Relaxed crystal structures

CrPdP (Pnma), relaxed in r2SCAN:
{"group": "Pnma", "cell": {"a": 6.282, "b": 3.664, "c": 7.334}, "sites": [["Cr", "4c", 0.0333, 0.25, 0.1677], ["Pd", "4c", 0.1453, 0.25, 0.5664], ["P", "4c", 0.2365, 0.25, 0.8746]]}
